Relaxed structures: CdSe/Zn0.375Mg0.625Te on ZnTe(001)

Each layer is strained to the substrate's lattice, and an alloy is one quasirandom cell.

Bulk Zn0.375Mg0.625Te, strained in its (001) plane (10 Mg, 16 Te and 6 Zn atoms), relaxed in r2SCAN+rVV10:
32
Lattice="8.6083 0 0 0 8.6083 0 0 0 13.2016" pbc="T T T"
Zn 8.589 0.029 0.876
Mg 4.301 0.052 0.85
Mg 0 4.298 0.892
Mg 4.304 4.305 0.898
Te 2.07 0.058 2.488
Te 6.52 0.054 2.503
Te 2.149 4.227 2.61
Te 6.461 4.233 2.615
Zn 2.109 2.097 4.166
Zn 6.499 2.102 4.171
Mg 2.115 6.485 4.173
Mg 6.485 6.483 4.198
Te 4.303 2.059 5.661
Te 0.003 2.14 5.776
Te 4.295 6.52 5.83
Te 0.004 6.451 5.924
Zn 0.019 0.029 7.38
Zn 4.321 0.034 7.358
Mg 4.299 4.248 7.362
Zn 0.005 4.263 7.382
Te 2.171 0.02 8.904
Te 6.465 0.022 8.899
Te 2.078 4.294 9
Te 6.527 4.284 8.986
Mg 2.122 2.125 10.687
Mg 6.486 2.124 10.688
Mg 2.122 6.494 10.679
Mg 6.484 6.485 10.655
Te 4.304 2.189 12.341
Te 8.607 2.088 12.443
Te 4.309 6.468 12.369
Te 8.6 6.539 12.462

A superlattice of the two layers (24 Cd, 15 Mg, 24 Se, 24 Te and 9 Zn atoms), relaxed in r2SCAN:
96
Lattice="8.6083 0 0 0 8.6083 0 0 0 38.2211" pbc="T T T"
Cd 4.3 4.24 0.733
Cd 4.302 0.054 0.765
Cd 8.606 0.055 0.777
Cd 8.605 4.239 0.764
Se 2.153 0.024 2.321
Se 6.45 0.024 2.321
Se 2.157 4.274 2.305
Se 6.444 4.274 2.304
Cd 2.152 6.45 3.831
Cd 6.452 6.45 3.83
Cd 2.152 2.154 3.888
Cd 6.451 2.154 3.888
Se 4.302 2.154 5.428
Se 8.606 2.154 5.423
Se 4.302 6.456 5.386
Se 8.606 6.455 5.382
Cd 8.606 4.317 6.948
Cd 4.302 8.597 6.949
Cd 8.606 8.598 6.947
Cd 4.302 4.318 6.95
Se 2.15 0 8.495
Se 6.454 -0.001 8.496
Se 2.15 4.31 8.494
Se 6.454 4.31 8.494
Cd 2.152 2.156 10.037
Cd 6.451 2.156 10.037
Cd 2.153 6.458 10.039
Cd 6.451 6.457 10.04
Se 4.302 2.164 11.592
Se 8.606 2.159 11.581
Se 4.301 6.451 11.588
Se 8.606 6.456 11.576
Cd 4.301 0 13.12
Cd 8.606 -0.001 13.114
Cd 8.606 4.312 13.125
Cd 4.301 4.311 13.152
Se 2.135 4.32 14.69
Se 6.467 4.32 14.688
Se 2.147 8.598 14.659
Se 6.456 8.598 14.658
Cd 2.125 2.14 16.196
Cd 6.479 2.14 16.194
Cd 2.127 6.475 16.242
Cd 6.478 6.475 16.24
Se 4.303 2.167 17.707
Se 8.605 2.081 17.78
Se 4.303 6.454 17.774
Se 8.606 6.534 17.841
Mg 4.301 0.035 19.116
Mg 0.002 4.282 19.146
Zn 8.597 0.034 19.192
Mg 4.307 4.282 19.154
Te 2.09 0.055 20.768
Te 6.508 0.052 20.775
Te 2.151 4.226 20.859
Te 6.464 4.225 20.861
Zn 2.121 2.107 22.426
Zn 6.498 2.108 22.429
Mg 2.129 6.472 22.43
Mg 6.489 6.467 22.437
Te 4.31 2.071 23.93
Te 0.008 2.146 24.028
Te 4.308 6.513 24.082
Te 0.008 6.452 24.162
Zn 0.022 0.029 25.622
Zn 4.326 0.031 25.607
Zn 0.014 4.271 25.628
Mg 4.308 4.255 25.631
Te 2.172 0.018 27.148
Te 6.472 0.017 27.147
Te 6.54 4.297 27.242
Te 2.082 4.3 27.251
Mg 2.114 2.122 28.917
Mg 6.495 2.124 28.914
Mg 2.117 6.498 28.917
Mg 6.494 6.493 28.911
Te 4.305 2.166 30.558
Te 4.307 6.461 30.589
Te 8.607 2.082 30.677
Te 8.607 6.545 30.705
Mg 4.296 0.031 32.27
Zn 8.591 0.031 32.327
Mg 0 4.295 32.308
Mg 4.305 4.294 32.29
Te 6.498 0.049 33.935
Te 2.089 0.05 33.928
Te 2.157 4.24 34.006
Te 6.451 4.241 34.007
Zn 2.139 2.118 35.57
Zn 6.462 2.121 35.572
Mg 2.135 6.47 35.605
Mg 6.465 6.468 35.612
Te 4.3 2.129 37.095
Te 8.605 2.14 37.116
Te 4.298 6.464 37.277
Te 8.606 6.457 37.302
